Relaxed structures from a DFT study of Au on W's site in free-standing monolayer 2H-WS2

They can include metastable forms and reference structures, such as a clean host or a free molecule. Learned potentials proposed many of the starting structures, and made any amorphous part.

A slab (AuS72W35, charge +2, net moment 1 μB), relaxed in r2SCAN+rVV10:
108
Lattice="19.0199 0 0 -9.5099 16.4717 0 0 0 19" pbc="T T F"
S 7.757 15.458 7.799
S 9.504 1.834 7.928
S 12.665 1.836 7.907
S 15.863 1.853 7.911
S -1.577 4.628 7.94
S 7.926 4.574 7.937
S 11.092 4.579 7.923
S 14.261 4.584 7.922
S -3.172 7.328 7.932
S 0.002 7.332 7.945
S 3.174 7.32 7.942
S 6.342 7.311 7.929
S 9.513 7.314 7.924
S 12.679 7.319 7.922
S 4.74 10.044 7.916
S 7.924 10.047 7.907
S -4.749 10.059 7.932
S -1.587 10.064 7.933
S 1.575 10.059 7.927
S 11.102 10.055 7.923
S 6.28 12.745 7.872
S -6.291 12.79 7.94
S -3.159 12.806 7.946
S -0.011 12.805 7.927
S 3.134 12.789 7.901
S 9.537 12.806 7.91
S 4.668 15.535 7.871
S -1.583 15.558 7.941
S 1.559 15.552 7.916
S 3.158 1.822 8.026
S 6.338 1.838 7.958
S 1.598 4.61 7.961
S 4.762 4.568 7.958
S -4.719 15.548 7.961
S -0.018 1.899 8.053
S -7.878 15.505 8.055
W 4.723 13.707 9.446
W 7.858 13.696 9.393
W 6.282 16.424 9.392
W 6.366 0.005 9.523
W 9.513 0.004 9.495
W 12.655 0.002 9.469
W 7.935 2.749 9.507
W 11.095 2.747 9.486
W 14.254 2.741 9.472
W -1.639 2.846 9.528
W 4.774 2.755 9.542
W 0.008 5.521 9.526
W 3.189 5.509 9.523
W 6.35 5.495 9.508
W 9.513 5.491 9.493
W 12.678 5.493 9.488
W 15.839 5.504 9.5
W -1.589 8.243 9.503
W 1.589 8.245 9.505
W 4.762 8.235 9.495
W 7.927 8.232 9.486
W 11.097 8.23 9.489
W 14.258 8.23 9.495
W -3.165 10.972 9.503
W -0.002 10.979 9.497
W 3.162 10.975 9.483
W 6.33 10.956 9.47
W 9.501 10.97 9.473
W 12.687 10.963 9.5
W -7.866 13.626 9.528
W -4.725 13.716 9.527
W -1.575 13.723 9.505
W 1.577 13.72 9.482
W 1.6 2.865 9.584
W -6.23 16.423 9.584
Au 0.434 0.253 9.712
S 7.896 15.538 10.921
S 12.678 1.826 11.044
S 15.838 1.792 11.015
S 4.753 10.068 11.05
S 7.921 10.064 11.045
S 3.167 12.808 11.04
S 6.318 12.802 11.007
S 9.472 12.815 11.016
S 4.737 15.54 11.007
S 1.587 15.552 11.049
S 3.198 1.846 11.123
S 6.371 1.839 11.09
S 9.525 1.833 11.063
S -1.605 4.643 11.099
S 4.78 4.595 11.09
S 7.94 4.583 11.068
S 11.098 4.575 11.054
S 14.252 4.565 11.051
S 1.61 4.674 11.125
S -3.182 7.33 11.064
S 3.184 7.348 11.074
S 6.351 7.33 11.063
S 9.512 7.32 11.054
S 12.674 7.315 11.059
S -0.002 7.354 11.078
S -4.752 10.049 11.065
S -1.582 10.067 11.068
S 1.588 10.075 11.062
S 11.081 10.057 11.052
S -6.292 12.759 11.1
S -3.141 12.791 11.078
S 0.011 12.807 11.062
S -4.657 15.527 11.125
S -1.554 15.553 11.074
S -0.02 2.064 11.2
S -7.738 15.423 11.199

A slab (AuS72W35, charge +2, net moment 1 μB), relaxed in r2SCAN+rVV10:
108
Lattice="19.0199 0 0 -9.5099 16.4717 0 0 0 19" pbc="T T F"
S 7.723 15.44 7.784
S 6.33 1.837 7.944
S 9.501 1.836 7.911
S 12.676 1.838 7.894
S 15.891 1.834 7.91
S -1.577 4.624 7.931
S 4.756 4.562 7.945
S 7.922 4.573 7.918
S 11.092 4.577 7.902
S 14.266 4.576 7.9
S -3.169 7.329 7.908
S 0.005 7.332 7.923
S 3.173 7.317 7.925
S 6.341 7.309 7.911
S 9.51 7.316 7.901
S 12.678 7.319 7.896
S 4.74 10.042 7.9
S -4.746 10.061 7.907
S -1.584 10.066 7.91
S 1.577 10.058 7.908
S 7.93 10.057 7.891
S 11.097 10.065 7.898
S 6.272 12.742 7.862
S -6.29 12.791 7.926
S -3.157 12.808 7.922
S -0.01 12.807 7.908
S 3.133 12.789 7.887
S 9.533 12.844 7.904
S 4.663 15.533 7.863
S -1.585 15.56 7.924
S 1.558 15.555 7.9
S 3.145 1.816 8.014
S 0.002 1.931 8.003
S 1.6 4.602 7.958
S -7.825 15.501 7.986
S -4.723 15.556 7.956
W 4.718 13.704 9.437
W 7.835 13.696 9.385
W 6.269 16.409 9.39
W 6.367 0.006 9.509
W 9.511 0.006 9.478
W 12.652 0.004 9.457
W 4.764 2.75 9.53
W 7.932 2.75 9.491
W 11.095 2.747 9.467
W 14.268 2.74 9.458
W -1.586 2.839 9.52
W 0.005 5.528 9.508
W 3.189 5.51 9.51
W 6.348 5.493 9.491
W 9.513 5.492 9.471
W 12.679 5.492 9.464
W 15.835 5.507 9.478
W -1.587 8.245 9.48
W 1.588 8.245 9.487
W 4.761 8.232 9.478
W 7.927 8.235 9.466
W 11.096 8.234 9.463
W 14.259 8.232 9.468
W -3.163 10.974 9.479
W -0.001 10.98 9.476
W 3.161 10.973 9.466
W 6.33 10.954 9.456
W 9.507 10.986 9.454
W 12.687 10.959 9.476
W -7.844 13.679 9.51
W -4.719 13.711 9.505
W -1.575 13.723 9.486
W 1.574 13.721 9.466
W 1.585 2.831 9.572
W -6.265 16.427 9.569
Au 0.246 0.142 9.857
S 9.524 1.836 11.045
S 12.683 1.832 11.026
S 15.855 1.787 11.001
S 7.941 4.584 11.049
S 11.099 4.577 11.031
S 14.254 4.566 11.031
S -3.183 7.335 11.04
S 6.353 7.33 11.045
S 9.514 7.323 11.031
S 12.674 7.317 11.031
S -4.75 10.048 11.039
S -1.582 10.068 11.046
S 1.586 10.075 11.044
S 4.751 10.064 11.033
S 7.929 10.068 11.024
S 11.081 10.062 11.029
S 0.008 12.807 11.044
S 3.159 12.804 11.026
S 6.305 12.787 11
S 9.477 12.839 10.994
S 4.716 15.536 11.001
S 7.823 15.496 10.97
S 1.581 15.553 11.034
S 3.187 1.839 11.111
S 6.367 1.839 11.076
S 4.777 4.594 11.076
S -1.614 4.659 11.073
S 1.608 4.67 11.101
S 3.183 7.349 11.058
S -0.003 7.358 11.061
S -6.285 12.746 11.069
S -3.139 12.79 11.059
S -4.662 15.528 11.099
S -1.555 15.553 11.057
S -0.023 2.11 11.216
S -7.7 15.4 11.205

A slab (AuS72W35, charge +2, net moment 1 μB), relaxed in r2SCAN+rVV10:
108
Lattice="19.0199 0 0 -9.5099 16.4717 0 0 0 19" pbc="T T F"
S -0.025 2.042 7.81
S -7.727 15.418 7.798
S 3.197 1.844 7.877
S 6.372 1.84 7.908
S 9.524 1.834 7.937
S -1.607 4.635 7.902
S 4.779 4.595 7.909
S 7.939 4.584 7.932
S 11.095 4.577 7.947
S 14.249 4.567 7.95
S 1.607 4.667 7.875
S -3.183 7.328 7.935
S -0.003 7.35 7.922
S 3.183 7.345 7.926
S 6.351 7.331 7.937
S 9.511 7.323 7.946
S 12.672 7.317 7.941
S -4.752 10.048 7.935
S -1.582 10.064 7.93
S 1.588 10.073 7.937
S 11.078 10.06 7.949
S -6.287 12.756 7.9
S -3.139 12.79 7.92
S 0.012 12.806 7.937
S -4.652 15.527 7.873
S -1.552 15.553 7.925
S 12.674 1.827 7.958
S 15.827 1.796 7.985
S 4.752 10.069 7.951
S 7.921 10.067 7.956
S 3.166 12.808 7.961
S 6.317 12.804 7.995
S 9.473 12.825 7.986
S 4.734 15.542 7.994
S 1.587 15.552 7.951
S 7.895 15.544 8.08
Au 0.445 0.237 9.288
W 1.598 2.859 9.418
W -6.223 16.423 9.415
W 6.368 0.005 9.475
W 9.513 0.004 9.505
W 12.652 0.002 9.532
W 7.934 2.75 9.492
W 11.092 2.749 9.515
W 14.248 2.743 9.529
W 4.774 2.754 9.457
W 17.372 2.839 9.475
W 0.006 5.515 9.474
W 3.186 5.506 9.476
W 6.348 5.496 9.492
W 9.512 5.493 9.508
W 12.675 5.495 9.512
W 15.838 5.502 9.501
W -1.59 8.241 9.496
W 1.587 8.243 9.494
W 4.76 8.234 9.505
W 7.926 8.235 9.514
W 11.096 8.233 9.512
W 14.257 8.23 9.505
W -3.164 10.97 9.496
W -0.002 10.977 9.503
W 3.16 10.975 9.517
W 6.33 10.957 9.53
W 9.5 10.976 9.527
W 12.687 10.963 9.5
W -7.859 13.63 9.468
W -4.721 13.716 9.472
W -1.573 13.722 9.494
W 1.576 13.72 9.518
W 4.721 13.707 9.554
W 7.85 13.707 9.611
W 6.277 16.434 9.607
S -0.021 1.883 10.943
S -7.861 15.503 10.949
S 3.16 1.821 10.974
S 6.338 1.838 11.04
S 1.596 4.606 11.039
S 4.76 4.567 11.04
S -4.713 15.548 11.038
S 9.502 1.835 11.072
S 12.661 1.838 11.095
S 15.852 1.855 11.093
S -1.579 4.622 11.062
S 7.924 4.575 11.063
S 11.09 4.581 11.078
S 14.258 4.587 11.079
S -3.172 7.327 11.067
S 0.001 7.328 11.054
S 3.172 7.318 11.057
S 6.341 7.312 11.071
S 9.511 7.317 11.077
S 12.678 7.321 11.079
S 4.738 10.044 11.084
S -4.748 10.058 11.067
S -1.587 10.062 11.066
S 1.574 10.056 11.072
S 7.924 10.051 11.093
S 11.1 10.059 11.077
S 6.277 12.745 11.129
S -6.288 12.791 11.058
S -3.157 12.804 11.054
S -0.011 12.803 11.072
S 3.133 12.789 11.1
S 9.539 12.816 11.086
S 4.668 15.537 11.13
S -1.582 15.557 11.058
S 1.558 15.552 11.086
S 7.754 15.459 11.202

A slab (AuS72W35, charge +2, net moment 3 μB), relaxed in r2SCAN+rVV10:
108
Lattice="19.0199 0 0 -9.5099 16.4717 0 0 0 19" pbc="T T F"
S 3.138 1.824 7.934
S 6.333 1.836 7.909
S 9.509 1.833 7.905
S 12.686 1.836 7.907
S 15.882 1.824 7.932
S 0.001 2.06 7.867
S 4.757 4.574 7.909
S 7.924 4.571 7.908
S 11.094 4.571 7.907
S 14.262 4.573 7.908
S -1.598 4.655 7.907
S 1.597 4.656 7.908
S -3.178 7.341 7.907
S 3.176 7.341 7.908
S 6.341 7.312 7.905
S 9.509 7.307 7.905
S 12.678 7.312 7.905
S -0.001 7.361 7.905
S 7.921 10.041 7.903
S 11.098 10.041 7.904
S -4.752 10.059 7.905
S -1.586 10.079 7.905
S 1.584 10.079 7.905
S 4.751 10.059 7.904
S -6.309 12.776 7.893
S -3.16 12.808 7.906
S -0.001 12.818 7.904
S 3.158 12.808 7.904
S 6.307 12.775 7.891
S 9.51 12.772 7.907
S -7.849 15.479 7.903
S -4.726 15.541 7.901
S 4.724 15.541 7.898
S 7.851 15.479 7.902
S -1.582 15.561 7.908
S 1.58 15.561 7.907
W 6.344 0.006 9.473
W 9.509 0.008 9.471
W 12.674 0.005 9.471
Au 0.002 0.202 9.513
W 4.747 2.747 9.477
W 7.924 2.743 9.473
W 11.095 2.743 9.472
W 14.272 2.746 9.475
W -1.58 2.857 9.486
W 1.578 2.858 9.486
W -0.001 5.55 9.478
W 3.188 5.519 9.476
W 6.34 5.487 9.474
W 9.51 5.483 9.472
W 12.679 5.487 9.472
W 15.831 5.519 9.475
W 4.762 8.237 9.473
W 7.924 8.219 9.471
W 11.095 8.219 9.471
W 14.257 8.237 9.472
W -1.589 8.258 9.473
W 1.587 8.258 9.474
W 9.509 10.947 9.469
W -3.17 10.981 9.472
W -0.001 10.992 9.472
W 3.169 10.982 9.471
W 6.334 10.96 9.47
W 12.684 10.961 9.471
W 7.889 13.637 9.466
W 11.129 13.638 9.467
W -4.743 13.714 9.472
W -1.581 13.729 9.472
W 1.58 13.729 9.471
W 4.741 13.715 9.47
W -6.295 16.422 9.476
W 6.294 16.423 9.472
S 3.145 1.823 11.027
S 6.336 1.835 11.039
S 9.51 1.833 11.039
S 12.683 1.834 11.037
S 15.874 1.821 11.024
S 4.76 4.576 11.042
S 7.926 4.571 11.038
S 11.094 4.571 11.037
S 14.259 4.575 11.04
S -3.179 7.344 11.04
S 3.178 7.345 11.04
S 6.342 7.314 11.04
S 9.51 7.308 11.037
S 12.677 7.313 11.039
S -0.001 7.366 11.046
S 7.922 10.043 11.037
S 11.096 10.042 11.037
S -4.753 10.06 11.039
S -1.586 10.081 11.039
S 1.585 10.081 11.039
S 4.752 10.061 11.038
S -6.313 12.777 11.049
S -3.16 12.807 11.038
S 0 12.818 11.039
S 3.159 12.808 11.037
S 6.311 12.778 11.047
S 9.508 12.773 11.028
S -7.859 15.486 11.031
S -4.723 15.539 11.046
S 4.723 15.54 11.044
S 7.857 15.484 11.028
S -1.581 15.561 11.036
S 1.58 15.561 11.035
S -0.001 2.1 11.133
S -1.603 4.665 11.052
S 1.6 4.665 11.053

A slab (AuS72W35, net moment 1 μB), relaxed in r2SCAN+rVV10:
108
Lattice="19.0199 0 0 -9.5099 16.4717 0 0 0 19" pbc="T T F"
S 6.318 1.826 7.815
S 9.492 1.833 7.781
S 12.658 1.833 7.76
S 15.844 1.832 7.758
S -0.005 1.959 7.799
S -1.595 4.636 7.764
S 1.603 4.609 7.808
S 4.747 4.552 7.819
S 7.911 4.575 7.796
S 11.078 4.584 7.774
S 14.251 4.591 7.76
S -3.171 7.338 7.772
S 0.009 7.336 7.785
S 3.179 7.321 7.803
S 6.342 7.318 7.805
S 9.502 7.33 7.796
S 12.667 7.333 7.781
S -4.743 10.061 7.795
S -1.574 10.065 7.786
S 1.592 10.06 7.79
S 4.758 10.056 7.803
S 7.94 10.083 7.819
S 11.086 10.085 7.815
S -3.149 12.798 7.804
S 0.005 12.801 7.786
S 3.16 12.793 7.785
S 6.319 12.777 7.808
S -1.576 15.547 7.795
S 1.569 15.547 7.772
S 4.696 15.533 7.764
S 7.81 15.494 7.799
S 3.126 1.77 7.885
S -6.305 12.784 7.862
S 9.538 12.878 7.885
S -7.764 15.462 7.887
S -4.715 15.537 7.862
W 9.516 -0.001 9.346
W 12.65 0.001 9.332
W 11.084 2.75 9.333
W -1.619 2.818 9.312
W 14.247 2.754 9.314
W 12.67 5.495 9.333
W 15.833 5.514 9.332
W -4.752 8.229 9.346
W -1.582 8.239 9.346
W 1.583 13.72 9.346
W 6.259 16.462 9.312
W 4.744 2.731 9.396
W 7.919 2.745 9.36
W 1.538 2.802 9.372
W -0.003 5.519 9.351
W 3.179 5.505 9.377
W 6.337 5.487 9.369
W 9.504 5.493 9.35
W 1.589 8.24 9.359
W 4.758 8.233 9.368
W 7.925 8.238 9.369
W 11.091 8.239 9.36
W -6.314 10.938 9.383
W -3.148 10.966 9.362
W 0.01 10.974 9.353
W 3.167 10.974 9.359
W 6.331 10.964 9.377
W 9.516 10.996 9.396
W -4.691 13.688 9.405
W -1.562 13.713 9.362
W 4.727 13.712 9.351
W 7.851 13.737 9.373
W -3.121 16.469 9.383
W -7.822 13.708 9.479
W -6.274 16.389 9.479
Au -9.25 16.32 10.003
S 6.354 1.834 10.943
S 9.517 1.833 10.908
S 12.672 1.839 10.888
S 15.831 1.839 10.863
S -1.614 4.62 10.902
S 1.582 4.629 10.934
S 4.757 4.575 10.942
S 7.93 4.575 10.922
S 11.094 4.575 10.901
S 14.251 4.576 10.888
S -3.172 7.322 10.908
S -0.004 7.334 10.919
S 3.171 7.334 10.934
S 6.343 7.318 10.932
S 9.511 7.314 10.922
S 12.679 7.311 10.908
S -4.722 10.027 10.929
S -1.567 10.053 10.92
S 1.586 10.064 10.924
S 4.743 10.057 10.934
S 7.925 10.062 10.942
S 11.098 10.05 10.944
S -3.108 12.774 10.947
S 0.019 12.8 10.92
S 3.155 12.805 10.919
S 6.291 12.785 10.934
S -1.536 15.545 10.929
S 1.582 15.556 10.908
S 4.7 15.557 10.902
S 3.14 1.836 10.96
S -0.053 2.01 10.979
S -6.238 12.703 10.978
S 9.489 12.832 10.961
S -4.611 15.52 10.978
S 7.741 15.51 10.979
S -7.51 15.315 11.242

A slab (AuS72W35, net moment 1 μB), relaxed in r2SCAN+rVV10:
108
Lattice="19.0199 0 0 -9.5099 16.4717 0 0 0 19" pbc="T T F"
S 6.356 1.837 7.934
S 9.514 1.834 7.928
S 12.672 1.83 7.923
S 15.85 1.82 7.944
S -0.015 1.957 7.942
S -1.586 4.629 7.914
S 1.602 4.643 7.919
S 4.769 4.586 7.935
S 7.932 4.581 7.932
S 11.097 4.579 7.928
S 14.262 4.576 7.929
S -3.174 7.33 7.928
S 0 7.343 7.931
S 3.176 7.337 7.93
S 6.345 7.324 7.93
S 9.513 7.322 7.929
S 12.679 7.321 7.926
S -4.749 10.058 7.928
S -1.585 10.065 7.926
S 1.578 10.066 7.925
S 4.743 10.058 7.924
S 7.922 10.06 7.924
S 11.096 10.062 7.928
S -6.296 12.783 7.915
S -3.152 12.799 7.929
S -0.004 12.804 7.924
S 3.144 12.796 7.918
S 6.295 12.775 7.919
S 9.499 12.812 7.937
S -7.827 15.478 7.94
S -4.689 15.536 7.917
S 1.567 15.549 7.922
S 4.69 15.535 7.915
S 7.797 15.494 7.907
S -1.569 15.553 7.927
S 3.19 1.842 7.959
W 9.513 0 9.491
Au 0.497 0.29 9.524
W 11.096 2.748 9.491
W 14.254 2.741 9.489
W -1.638 2.845 9.5
W 4.78 2.759 9.501
W 7.937 2.75 9.495
W 1.623 2.876 9.507
W -3.174 5.505 9.493
W 0.005 5.525 9.499
W 3.184 5.519 9.499
W 6.35 5.5 9.496
W 9.515 5.494 9.493
W 12.68 5.494 9.491
W -1.589 8.245 9.494
W 1.587 8.248 9.495
W 4.758 8.241 9.493
W 7.928 8.237 9.492
W 11.098 8.235 9.492
W 14.262 8.235 9.492
W -6.329 10.97 9.493
W -3.164 10.973 9.493
W -0.004 10.979 9.492
W 3.158 10.976 9.49
W 6.322 10.961 9.488
W 9.503 10.974 9.489
W -7.873 13.633 9.496
W -4.723 13.713 9.497
W -1.574 13.721 9.493
W 1.573 13.718 9.489
W 4.715 13.707 9.484
W 7.863 13.702 9.477
W -6.206 16.438 9.508
W 6.276 16.417 9.479
W -3.139 16.469 9.497
W 3.138 16.467 9.487
S 15.844 1.81 11.034
S 6.3 12.783 11.048
S 9.49 12.815 11.037
S 7.815 15.505 11.039
S 3.195 1.845 11.052
S 6.361 1.836 11.061
S 9.518 1.832 11.057
S 12.673 1.828 11.055
S -0.02 1.986 11.093
S -1.592 4.633 11.08
S 4.772 4.59 11.063
S 7.935 4.581 11.058
S 11.098 4.578 11.054
S 14.26 4.574 11.053
S 1.602 4.651 11.084
S -3.176 7.33 11.058
S -0.001 7.347 11.061
S 3.178 7.343 11.062
S 6.347 7.328 11.058
S 9.514 7.323 11.055
S 12.679 7.32 11.057
S -4.75 10.057 11.058
S -1.584 10.066 11.06
S 1.58 10.07 11.059
S 4.744 10.063 11.057
S 7.921 10.063 11.055
S 11.092 10.063 11.054
S -6.298 12.779 11.077
S -3.148 12.796 11.06
S 0 12.805 11.058
S 3.148 12.799 11.056
S -7.808 15.471 11.08
S -4.677 15.533 11.083
S 1.572 15.549 11.056
S 4.697 15.534 11.052
S -1.564 15.552 11.06

A slab (AuS72W35, net moment 1 μB), relaxed in r2SCAN+rVV10:
108
Lattice="19.0199 0 0 -9.5099 16.4717 0 0 0 19" pbc="T T F"
S -0.056 2.134 7.768
S -7.698 15.378 7.832
S 3.176 1.823 7.919
S -1.624 4.664 7.94
S 1.6 4.671 7.917
S -4.654 15.514 7.935
S 6.359 1.83 7.954
S 9.517 1.831 7.985
S 12.668 1.828 8
S 15.814 1.803 8.011
S 4.767 4.588 7.952
S 7.932 4.581 7.98
S 11.091 4.578 7.996
S 14.246 4.578 7.995
S -3.183 7.34 7.986
S 6.347 7.331 7.988
S 9.509 7.324 8
S 12.671 7.321 7.999
S -0.003 7.361 7.967
S 3.181 7.352 7.971
S -4.746 10.048 7.992
S -1.577 10.069 7.984
S 1.592 10.08 7.987
S 4.758 10.075 8
S 7.923 10.069 8.012
S 11.084 10.059 8.007
S -6.288 12.745 7.969
S -3.135 12.785 7.975
S 0.016 12.806 7.987
S 3.175 12.812 8.008
S 6.336 12.813 8.042
S 9.484 12.817 8.044
S -1.55 15.546 7.973
S 4.748 15.547 8.033
S 1.59 15.551 7.995
S 7.935 15.568 8.123
Au 0.429 0.206 9.244
W 1.558 2.836 9.44
W 9.515 0 9.55
W 4.753 2.742 9.494
W 7.923 2.745 9.536
W 17.368 2.845 9.488
W -3.184 5.517 9.548
W -0.001 5.527 9.51
W 3.179 5.51 9.514
W 6.338 5.49 9.536
W -1.587 8.246 9.547
W 1.588 8.248 9.541
W -7.857 13.633 9.546
W -4.712 13.702 9.531
W -1.568 13.719 9.545
W -6.259 16.397 9.462
W -3.14 16.468 9.522
W 12.658 -0.001 9.57
W 11.087 2.747 9.559
W 14.245 2.749 9.565
W 9.505 5.49 9.556
W 12.672 5.494 9.562
W 4.757 8.238 9.551
W 7.923 8.233 9.565
W 11.093 8.231 9.567
W 14.263 8.233 9.561
W -6.322 10.953 9.559
W -3.157 10.97 9.552
W 0.005 10.98 9.553
W 3.167 10.979 9.565
W 6.331 10.967 9.58
W 9.506 10.973 9.583
W 1.583 13.722 9.563
W 4.734 13.716 9.596
W 6.294 16.455 9.638
W 7.885 13.714 9.65
S 3.127 1.809 10.999
S -0.025 1.878 10.958
S 6.32 1.832 11.08
S 9.496 1.832 11.113
S 12.663 1.836 11.131
S 15.856 1.865 11.117
S -1.581 4.617 11.094
S 1.588 4.593 11.059
S 4.743 4.556 11.077
S 7.912 4.569 11.106
S 11.085 4.576 11.123
S 14.258 4.585 11.122
S -3.168 7.33 11.12
S 0.004 7.328 11.099
S 3.169 7.316 11.1
S 6.333 7.307 11.115
S 9.505 7.313 11.127
S 12.678 7.318 11.129
S 4.743 10.049 11.131
S -4.739 10.055 11.125
S -1.577 10.063 11.118
S 1.581 10.06 11.119
S 7.921 10.052 11.142
S 11.102 10.056 11.134
S -6.278 12.774 11.118
S -3.147 12.802 11.11
S -0.001 12.806 11.12
S 3.146 12.797 11.141
S 9.537 12.811 11.143
S -7.785 15.454 11.089
S -4.717 15.546 11.079
S -1.579 15.555 11.104
S 1.567 15.554 11.127
S 6.297 12.767 11.17
S 4.689 15.548 11.163
S 7.783 15.492 11.232

A slab (AuS72W35, net moment 3 μB), relaxed in r2SCAN+rVV10:
108
Lattice="19.0199 0 0 -9.5099 16.4717 0 0 0 19" pbc="T T F"
S -0.065 2.132 7.775
S -7.719 15.368 7.829
S 3.166 1.821 7.91
S 6.353 1.829 7.943
S 4.763 4.584 7.941
S -1.625 4.679 7.926
S 1.597 4.669 7.912
S -6.277 12.733 7.945
S -4.667 15.516 7.924
S 9.516 1.83 7.971
S 12.674 1.829 7.988
S 15.826 1.798 8.005
S 7.93 4.577 7.967
S 11.092 4.575 7.982
S 14.249 4.578 7.982
S -3.182 7.345 7.973
S 6.346 7.326 7.973
S 9.509 7.319 7.985
S 12.673 7.318 7.985
S -0.001 7.365 7.955
S 3.18 7.35 7.958
S -4.741 10.045 7.976
S -1.575 10.071 7.971
S 1.593 10.081 7.973
S 4.758 10.072 7.984
S 7.925 10.063 7.995
S 11.089 10.054 7.99
S -3.134 12.787 7.961
S 0.017 12.808 7.973
S 3.176 12.812 7.993
S 6.334 12.81 8.023
S 9.48 12.81 8.024
S -1.555 15.547 7.961
S 4.749 15.546 8.018
S 1.59 15.552 7.981
S 7.91 15.546 8.074
Au 0.383 0.209 9.239
W 1.554 2.832 9.435
W 9.513 0 9.536
W 4.747 2.739 9.484
W 7.92 2.742 9.524
W 11.088 2.745 9.545
W -1.639 2.868 9.482
W -3.185 5.524 9.535
W -0.003 5.534 9.501
W 3.178 5.51 9.504
W 6.336 5.486 9.523
W 9.505 5.487 9.542
W 12.673 5.492 9.548
W 4.758 8.236 9.537
W 7.923 8.228 9.549
W 14.264 8.234 9.547
W -1.585 8.25 9.534
W 1.589 8.25 9.528
W -6.317 10.949 9.543
W -3.156 10.971 9.538
W 0.007 10.983 9.539
W 3.169 10.979 9.55
W -7.845 13.621 9.52
W -4.715 13.699 9.515
W -1.568 13.72 9.531
W 1.584 13.724 9.549
W -6.276 16.397 9.451
W -3.146 16.467 9.509
W 12.662 -0.001 9.556
W 14.253 2.751 9.551
W 11.093 8.228 9.551
W 6.332 10.965 9.562
W 9.511 10.967 9.563
W 4.738 13.716 9.58
W 7.885 13.701 9.628
W 6.295 16.447 9.621
S 3.121 1.805 10.992
S -0.038 1.91 10.971
S 1.587 4.597 11.05
S 6.316 1.83 11.068
S 9.496 1.831 11.099
S 12.669 1.837 11.115
S 15.863 1.856 11.101
S -1.585 4.637 11.089
S 4.742 4.554 11.066
S 7.912 4.567 11.092
S 11.086 4.574 11.109
S 14.26 4.586 11.109
S -3.168 7.337 11.108
S 0.006 7.335 11.088
S 3.17 7.318 11.088
S 6.333 7.304 11.101
S 9.505 7.31 11.111
S 12.678 7.317 11.114
S 4.745 10.049 11.115
S 7.924 10.05 11.123
S -4.736 10.054 11.111
S -1.575 10.068 11.105
S 1.584 10.063 11.106
S 11.105 10.052 11.117
S -6.276 12.769 11.106
S -3.148 12.804 11.095
S 0 12.808 11.107
S 3.149 12.798 11.125
S 9.535 12.806 11.12
S -7.819 15.451 11.052
S -4.726 15.545 11.063
S 4.694 15.546 11.147
S -1.582 15.556 11.091
S 1.568 15.556 11.113
S 6.3 12.766 11.151
S 7.78 15.478 11.225

A slab (AuS72W35, net moment 5 μB), relaxed in r2SCAN+rVV10:
108
Lattice="19.0199 0 0 -9.5099 16.4717 0 0 0 19" pbc="T T F"
S 3.172 1.831 7.95
S 6.347 1.832 7.936
S 9.511 1.831 7.935
S 12.675 1.832 7.936
S -0.001 1.967 7.908
S -1.591 4.625 7.924
S 1.593 4.623 7.925
S 4.761 4.579 7.936
S 7.928 4.576 7.936
S 11.095 4.576 7.936
S 14.261 4.579 7.936
S -3.172 7.331 7.934
S 0.001 7.341 7.934
S 3.174 7.33 7.934
S 6.343 7.319 7.935
S 9.511 7.318 7.936
S 12.679 7.32 7.935
S -4.746 10.058 7.934
S -1.581 10.067 7.933
S 1.583 10.067 7.933
S 4.749 10.058 7.934
S 7.925 10.059 7.936
S 11.097 10.06 7.936
S -6.3 12.781 7.925
S -3.151 12.801 7.934
S 0.001 12.807 7.933
S 3.154 12.8 7.934
S 6.303 12.781 7.924
S 9.511 12.81 7.95
S -7.802 15.486 7.906
S -4.708 15.538 7.925
S 4.711 15.538 7.924
S 7.808 15.491 7.91
S -1.573 15.553 7.935
S 1.575 15.553 7.934
S 15.851 1.83 7.952
Au 0.009 -0.001 9.5
W 9.511 0.001 9.499
W 4.764 2.749 9.5
W 7.93 2.746 9.499
W 11.093 2.746 9.499
W 14.258 2.749 9.5
W -1.609 2.827 9.5
W 1.611 2.824 9.5
W -3.175 5.509 9.499
W 0.001 5.52 9.5
W 3.177 5.508 9.499
W 6.344 5.492 9.499
W 9.511 5.49 9.499
W 12.678 5.493 9.499
W -4.755 8.235 9.499
W -1.585 8.245 9.499
W 1.588 8.245 9.499
W 4.757 8.235 9.499
W 7.926 8.232 9.499
W 11.096 8.232 9.499
W -6.326 10.966 9.499
W -3.161 10.975 9.499
W 0.001 10.981 9.499
W 3.164 10.974 9.499
W 6.329 10.966 9.499
W 9.511 10.972 9.499
W -7.866 13.664 9.5
W -4.728 13.711 9.5
W -1.575 13.722 9.499
W 1.577 13.722 9.499
W 4.73 13.711 9.499
W 7.87 13.665 9.5
W -6.257 16.453 9.5
W -3.15 16.467 9.5
W 3.152 16.468 9.499
W 6.257 16.452 9.501
S 15.85 1.83 11.049
S 9.511 12.81 11.05
S 3.173 1.831 11.051
S 6.348 1.832 11.063
S 9.511 1.832 11.063
S 12.674 1.832 11.062
S -0.002 1.967 11.093
S -1.591 4.625 11.075
S 1.593 4.623 11.074
S 4.761 4.58 11.062
S 7.928 4.576 11.062
S 11.094 4.576 11.062
S 14.261 4.58 11.063
S -3.172 7.332 11.064
S 0.001 7.341 11.065
S 3.174 7.331 11.064
S 6.343 7.319 11.062
S 9.511 7.318 11.062
S 12.679 7.32 11.063
S -4.746 10.058 11.064
S -1.581 10.067 11.065
S 1.583 10.067 11.064
S 4.749 10.058 11.063
S 7.925 10.059 11.062
S 11.097 10.059 11.062
S -6.3 12.78 11.074
S -3.151 12.8 11.065
S 0.001 12.807 11.065
S 3.154 12.8 11.064
S 6.302 12.781 11.074
S -7.803 15.486 11.094
S -4.708 15.538 11.075
S 4.709 15.537 11.075
S 7.808 15.49 11.092
S -1.573 15.553 11.064
S 1.575 15.553 11.064
